Relaxed crystal structures

Al4SbAs3 (I-42m), relaxed in r2SCAN+rVV10:
{"group": "I-42m", "cell": {"a": 5.79, "c": 11.56}, "sites": [["Al", "8i", 0.2627, 0.2627, 0.1297], ["Sb", "2a", 0, 0, 0], ["As", "2b", 0, 0, 0.5], ["As", "4d", 0, 0.5, 0.25]]}

Al4SbAs3 (P63mc), relaxed in r2SCAN+rVV10:
{"group": "P6_3mc", "cell": {"a": 8.166, "c": 6.715}, "sites": [["Al", "2b", "1/3", "2/3", 0.989], ["Al", "6c", 0.8408, 0.1592, 0.0158], ["Sb", "2b", "1/3", "2/3", 0.3828], ["As", "6c", 0.8352, 0.1648, 0.3834]]}

Al4SbAs3 (P-43m), relaxed in r2SCANh:
{"group": "P-43m", "cell": {"a": 5.793}, "sites": [["Al", "4e", 0.2591, 0.2591, 0.2591], ["Sb", "1a", 0, 0, 0], ["As", "3c", 0, 0.5, 0.5]]}

Al3SbTe3 (R3m), relaxed in r2SCAN+rVV10:
{"group": "R3m", "cell": {"a": 8.46, "c": 10.341}, "sites": [["Al", "9b", 0.1594, 0.8406, 0.333], ["Sb", "3a", 0, 0, 0.2178], ["Te", "9b", 0.8424, 0.1576, 0.9242]]}

Al5SbAs4 (I-4), relaxed in r2SCAN+rVV10:
{"group": "I-4", "cell": {"a": 9.105, "c": 5.763}, "sites": [["Al", "2c", 0, 0.5, 0.25], ["Al", "8g", 0.2094, 0.8947, 0.2665], ["Sb", "2a", 0, 0, 0], ["As", "8g", 0.196, 0.4004, -0.0003]]}

Al8Sb3As5 (P-42m), relaxed in r2SCAN+rVV10:
{"group": "P-42m", "cell": {"a": 5.85, "c": 11.698}, "sites": [["Al", "4n", 0.2482, 0.2482, 0.1374], ["Al", "4n", 0.2608, 0.2608, 0.6269], ["Sb", "1a", 0, 0, 0], ["Sb", "1d", 0.5, 0.5, 0], ["Sb", "1c", 0, 0, 0.5], ["As", "1b", 0.5, 0.5, 0.5], ["As", "4m", 0, 0.5, 0.2554]]}
